Relaxed crystal structures

Cd5Bi2 (R-3m), relaxed in r2SCAN+D4:
{"group": "R-3m", "cell": {"a": 3.374, "c": 53.422}, "sites": [["Cd", "3a", 0, 0, 0], ["Cd", "6c", 0, 0, 0.4189], ["Bi", "6c", 0, 0, 0.1335], ["Cd", "6c", 0, 0, 0.2905]]}

Bi3Sb4 (R-3m), relaxed in r2SCAN+D4:
{"group": "R-3m", "cell": {"a": 4.502, "c": 37.221}, "sites": [["Bi", "3a", 0, 0, 0], ["Sb", "6c", 0, 0, 0.4326], ["Sb", "6c", 0, 0, 0.1441], ["Bi", "6c", 0, 0, 0.2822]]}

Bi2Po5 (R-3m), relaxed in r2SCAN+D4:
{"group": "R-3m", "cell": {"a": 4.727, "c": 39.333}, "sites": [["Po", "3a", 0, 0, 0], ["Bi", "6c", 0, 0, 0.429], ["Po", "6c", 0, 0, 0.1385], ["Po", "6c", 0, 0, 0.2858]]}

Ga5Bi2 (R-3m), relaxed in r2SCAN+D4:
{"group": "R-3m", "cell": {"a": 3.463, "c": 45.453}, "sites": [["Ga", "3a", 0, 0, 0], ["Ga", "6c", 0, 0, 0.4123], ["Bi", "6c", 0, 0, 0.1282], ["Ga", "6c", 0, 0, 0.2941]]}

Hg5Bi2 (R-3m), relaxed in r2SCAN+D4:
{"group": "R-3m", "cell": {"a": 3.613, "c": 49.522}, "sites": [["Hg", "3a", 0, 0, 0], ["Bi", "6c", 0, 0, 0.428], ["Hg", "6c", 0, 0, 0.1449], ["Hg", "6c", 0, 0, 0.2894]]}

Hg5Bi2 (R-3m), relaxed in r2SCAN+rVV10:
{"group": "R-3m", "cell": {"a": 3.595, "c": 49.337}, "sites": [["Hg", "3a", 0, 0, 0], ["Bi", "6c", 0, 0, 0.4279], ["Hg", "6c", 0, 0, 0.145], ["Hg", "6c", 0, 0, 0.2895]]}

YBi2Se4 (R-3m), relaxed in r2SCAN+D4:
{"group": "R-3m", "cell": {"a": 4.234, "c": 39.806}, "sites": [["Y", "3a", 0, 0, 0], ["Bi", "6c", 0, 0, 0.4295], ["Se", "6c", 0, 0, 0.1308], ["Se", "6c", 0, 0, 0.2942]]}

Bi2SbTe4 (R-3m), relaxed in r2SCAN+rVV10:
{"group": "R-3m", "cell": {"a": 4.548, "c": 39.543}, "sites": [["Sb", "3a", 0, 0, 0], ["Bi", "6c", 0, 0, 0.4261], ["Te", "6c", 0, 0, 0.1329], ["Te", "6c", 0, 0, 0.291]]}

Bi3Po4 (R-3m), relaxed in r2SCAN+rVV10:
{"group": "R-3m", "cell": {"a": 4.677, "c": 40.376}, "sites": [["Bi", "3a", 0, 0, 0], ["Bi", "6c", 0, 0, 0.4287], ["Po", "6c", 0, 0, 0.136], ["Po", "6c", 0, 0, 0.2886]]}

Bi3Po2Te2 (R-3m), relaxed in r2SCAN+rVV10:
{"group": "R-3m", "cell": {"a": 4.635, "c": 40.183}, "sites": [["Bi", "3a", 0, 0, 0], ["Bi", "6c", 0, 0, 0.4305], ["Te", "6c", 0, 0, 0.1351], ["Po", "6c", 0, 0, 0.2879]]}

Bi3Po2Te2 (R-3m), relaxed in r2SCAN+D4:
{"group": "R-3m", "cell": {"a": 4.642, "c": 40.001}, "sites": [["Bi", "3a", 0, 0, 0], ["Bi", "6c", 0, 0, 0.4257], ["Po", "6c", 0, 0, 0.1336], ["Te", "6c", 0, 0, 0.2904]]}
